Relaxed structures: I4/mmm Y2BiO2(103) on R-3m RbLaO2(10-14)

4 cells of Y2BiO2(103) on 5 of RbLaO2(10-14), with [33-1] along [04-4-1]; the film is strained by +4.2% and +1.8% in the plane and −3.0% along its normal. The learned potential PET-MAD placed the film on the substrate, for up to three pairs of terminations. DFT then relaxed up to 6 Å on each side of the interface, with the rest of the substrate held and the rest of the film rigid, and the same atoms of each slab alone.

The interface (16 Bi, 35 La, 102 O, 35 Rb and 32 Y atoms), relaxed in r2SCAN+rVV10:
220
Lattice="-7.4447 7.7844 0 -11.1671 -7.7844 0 0 0 43.2" pbc="T T F"
Rb -14.886 -2.881 7.153
Rb -11.163 -2.881 7.153
Rb -7.441 -2.881 7.153
Rb -11.164 4.903 7.153
Rb -7.441 4.903 7.153
O -16.752 -0.509 7.355
O -13.03 -0.509 7.355
O -9.307 -0.509 7.355
O -5.585 -0.509 7.355
O -1.862 -0.509 7.355
La -11.169 -6.841 7.471
La -14.891 0.943 7.471
La -11.169 0.943 7.471
La -7.446 0.943 7.471
La -3.724 0.943 7.471
O -13.028 -5.174 7.653
O -9.306 -5.174 7.653
O -13.028 2.611 7.653
O -9.306 2.611 7.653
O -5.584 2.611 7.653
O -11.164 -6.566 9.795
O -14.887 1.218 9.795
O -11.164 1.218 9.795
O -7.442 1.218 9.795
O -3.72 1.218 9.795
La -13.031 -4.944 10.021
La -9.309 -4.944 10.021
La -13.031 2.841 10.021
La -9.309 2.841 10.021
La -5.586 2.841 10.021
Rb -16.747 -1.128 10.089
Rb -13.025 -1.128 10.089
Rb -9.302 -1.128 10.089
Rb -5.58 -1.128 10.089
Rb -1.858 -1.128 10.089
O -14.889 -3.388 10.3
O -11.167 -3.388 10.3
O -7.444 -3.388 10.3
O -11.167 4.396 10.3
O -7.444 4.396 10.3
O -13.028 -4.814 12.512
O -9.306 -4.814 12.512
O -13.028 2.97 12.512
O -9.306 2.97 12.512
O -5.583 2.97 12.512
Rb -11.167 -7.12 12.75
La -14.889 -3.228 12.75
La -11.167 -3.228 12.75
La -7.445 -3.228 12.75
Rb -14.889 0.664 12.75
Rb -11.167 0.664 12.75
Rb -7.445 0.664 12.75
Rb -3.722 0.664 12.75
La -11.167 4.557 12.75
La -7.445 4.557 12.75
O -16.751 -1.641 12.988
O -13.028 -1.641 12.988
O -9.306 -1.641 12.988
O -5.583 -1.641 12.988
O -9.306 6.144 12.988
O -14.889 -3.034 15.2
O -11.167 -3.034 15.2
O -7.445 -3.034 15.2
O -11.167 4.75 15.2
O -7.445 4.75 15.2
Rb -13.028 -5.34 15.438
Rb -9.306 -5.34 15.438
La -16.751 -1.448 15.438
La -13.028 -1.448 15.438
La -9.306 -1.448 15.438
La -5.583 -1.448 15.438
Rb -13.028 2.445 15.438
Rb -9.306 2.445 15.438
Rb -5.583 2.445 15.438
La -9.306 6.337 15.438
O -11.167 -7.645 15.676
O -14.889 0.139 15.676
O -11.167 0.139 15.676
O -7.445 0.139 15.676
O -3.722 0.139 15.676
O -16.751 -1.254 17.888
O -13.028 -1.254 17.888
O -9.306 -1.254 17.888
O -5.583 -1.254 17.888
O -1.861 -1.254 17.888
La -11.167 -7.452 18.126
Rb -14.889 -3.56 18.126
Rb -11.167 -3.56 18.126
Rb -7.445 -3.56 18.126
La -14.889 0.332 18.126
La -11.167 0.332 18.126
La -7.445 0.332 18.126
La -3.722 0.332 18.126
Rb -11.167 4.224 18.126
Rb -7.445 4.224 18.126
O -9.306 -5.865 18.364
O -13.028 1.919 18.364
O -9.306 1.919 18.364
O -5.583 1.919 18.364
O -1.861 1.919 18.364
O -11.162 -7.219 20.585
O -11.175 0.449 20.556
O -14.924 0.503 20.568
O -7.431 0.455 20.58
O -3.691 0.555 20.574
Rb -9.307 5.988 20.688
Rb -16.809 -1.772 20.8
Rb -9.299 -1.784 20.823
La -13.02 2.055 20.813
La -9.304 2.058 20.786
La -5.567 2.117 20.823
La -9.327 -5.662 20.863
La -13.036 -5.638 20.873
Rb -13.025 -1.806 20.916
Rb -5.496 -1.784 20.865
O -11.206 3.631 21.053
O -7.426 3.685 21.05
O -7.416 -4.052 21.18
O -3.754 3.766 21.184
O -11.133 -4.017 21.33
O -9.31 2.143 23.123
O -9.298 -5.597 23.241
O -13.062 -5.468 23.216
O -12.987 2.172 23.214
O -5.661 2.245 23.178
O -9.346 5.276 23.213
Rb -14.946 -0.103 23.425
Rb -7.256 -0.019 23.502
La -11.071 3.803 23.457
La -7.587 3.802 23.456
La -7.315 -4.092 23.586
Rb -3.589 -0.066 23.639
La -3.822 3.709 23.702
Rb -7.586 7.643 23.721
La -11.132 -4.138 23.783
Rb -11.189 0.018 23.778
O -5.391 -2.323 24.007
O -13.399 -2.391 24.355
O -5.893 5.078 24.51
O -9.135 -2.988 24.641
O -6.49 -3.999 25.95
O -14.498 0.179 26.03
O -5.313 0.152 26.015
Y -5.251 -2.104 26.189
O -4.003 3.678 26.158
Y -13.941 -2.022 26.421
Y -6.025 4.481 26.713
Y -8.497 -3.337 26.763
Bi -9.821 3.51 26.816
Bi -11.777 -5.222 26.907
Bi -1.622 -0.903 26.946
Y -7.283 0.641 26.926
Y -13.414 1.86 26.877
Y -16.52 0.497 26.961
Y -3.98 1.663 27.048
Bi -11.018 -0.579 27.221
O -7.158 -1.566 27.27
O -8.002 -5.478 27.545
O -16.044 -1.616 27.461
O -6.014 2.323 27.527
O -8.711 -3.241 28.99
O -7.69 0.647 29.003
O -6.71 4.55 28.955
O -16.937 0.561 29.065
Y -7.436 -1.522 29.591
Y -11.558 -6.73 29.737
Y -8.351 -5.358 29.724
Y -10.713 -2.772 29.727
Y -16.618 -1.562 29.685
Y -9.749 1.119 29.737
Y -6.441 2.459 29.712
Y -8.738 5.017 29.697
Bi -13.253 -0.024 29.776
Bi -12.482 3.718 29.793
Bi -14.299 -4.045 29.873
Bi -4.143 -0.274 29.851
O -10.382 -4.92 30.422
O -9.415 -1.017 30.431
O -8.486 2.886 30.412
O -7.511 6.734 30.447
O -12.024 -6.586 31.898
O -11.093 -2.694 31.898
O -10.162 1.198 31.898
O -9.232 5.09 31.898
Bi -7.151 -3.565 32.433
Bi -15.526 0.327 32.433
Bi -6.221 0.327 32.433
Bi -5.29 4.219 32.433
Y -13.153 -2.216 32.512
Y -3.847 -2.216 32.512
Y -12.223 1.676 32.512
Y -2.917 1.676 32.512
Y -10.789 -4.825 32.598
Y -9.858 -0.933 32.598
Y -8.928 2.959 32.598
Y -7.997 6.851 32.598
O -12.861 -4.341 33.229
O -11.931 -0.449 33.229
O -2.625 -0.449 33.229
O -11 3.443 33.229
O -13.498 -2.137 34.746
O -4.193 -2.137 34.746
O -12.568 1.755 34.746
O -3.262 1.755 34.746
Y -13.231 -4.258 35.348
Y -12.301 -0.366 35.348
Y -2.995 -0.366 35.348
Y -11.37 3.526 35.348
Bi -10.582 -6.929 35.359
Bi -9.651 -3.036 35.359
Y -15.532 -1.644 35.419
Y -6.226 -1.644 35.419
Bi -8.721 0.856 35.359
Y -14.601 2.248 35.419
Y -5.295 2.248 35.419
Bi -7.79 4.748 35.359
O -5.946 -3.776 36.079
O -14.322 0.116 36.079
O -5.016 0.116 36.079
O -4.085 4.008 36.079

The strained slab of I4/mmm Y2BiO2(103) alone (16 Bi, 32 O and 32 Y atoms), relaxed in r2SCAN+rVV10:
80
Lattice="-7.4447 7.7844 0 -11.1671 -7.7844 0 0 0 23.04" pbc="T T F"
O -14.555 0.03 6.55
O -4.317 3.923 6.542
O -6.176 -3.865 6.557
O -5.243 0.031 6.554
Y -14.266 -2.103 7.204
Y -4.962 -2.1 7.208
Y -13.347 1.786 7.211
Y -4.029 1.8 7.204
Bi -11.795 -4.686 7.332
Y -8.191 -3.38 7.314
Bi -10.828 -0.659 7.329
Bi -1.488 -0.732 7.287
Y -16.572 0.504 7.319
Y -7.258 0.515 7.311
Bi -9.813 3.404 7.277
Y -6.331 4.408 7.319
O -7.922 -5.503 7.907
O -16.278 -1.613 7.918
O -6.992 -1.608 7.903
O -6.052 2.283 7.91
O -8.587 -3.288 9.426
O -16.95 0.598 9.436
O -7.658 0.608 9.423
O -6.703 4.495 9.443
Y -11.579 -6.701 10.111
Y -8.299 -5.413 10.141
Bi -14.159 -4.074 10.111
Y -10.656 -2.801 10.111
Y -16.665 -1.521 10.149
Y -7.364 -1.518 10.136
Bi -13.247 -0.201 10.122
Y -9.724 1.089 10.112
Y -6.433 2.372 10.141
Bi -12.352 3.695 10.144
Y -8.78 4.983 10.11
Bi -3.98 -0.173 10.155
O -10.329 -4.938 10.825
O -9.401 -1.043 10.824
O -8.47 2.847 10.822
O -7.531 6.74 10.831
O -12.018 -6.605 12.284
O -11.088 -2.713 12.284
O -10.157 1.18 12.284
O -9.226 5.072 12.284
Bi -7.146 -3.584 12.819
Bi -15.521 0.309 12.819
Bi -6.215 0.308 12.819
Bi -5.285 4.201 12.819
Y -13.148 -2.235 12.898
Y -3.842 -2.235 12.898
Y -12.217 1.657 12.898
Y -2.912 1.657 12.898
Y -10.784 -4.844 12.984
Y -9.853 -0.951 12.984
Y -8.923 2.941 12.984
Y -7.992 6.833 12.984
O -12.856 -4.359 13.615
O -11.925 -0.467 13.615
O -2.62 -0.467 13.615
O -10.995 3.425 13.615
O -13.493 -2.155 15.132
O -4.187 -2.155 15.132
O -12.563 1.737 15.132
O -3.257 1.737 15.132
Bi -10.576 -6.947 15.745
Y -13.226 -4.277 15.734
Bi -9.646 -3.055 15.745
Y -12.295 -0.385 15.734
Y -2.989 -0.385 15.734
Bi -8.715 0.837 15.745
Y -11.365 3.507 15.734
Bi -7.785 4.729 15.745
Y -15.526 -1.663 15.805
Y -6.221 -1.663 15.805
Y -14.596 2.23 15.805
Y -5.29 2.23 15.805
O -5.941 -3.795 16.465
O -14.316 0.098 16.465
O -5.01 0.098 16.465
O -4.08 3.99 16.465
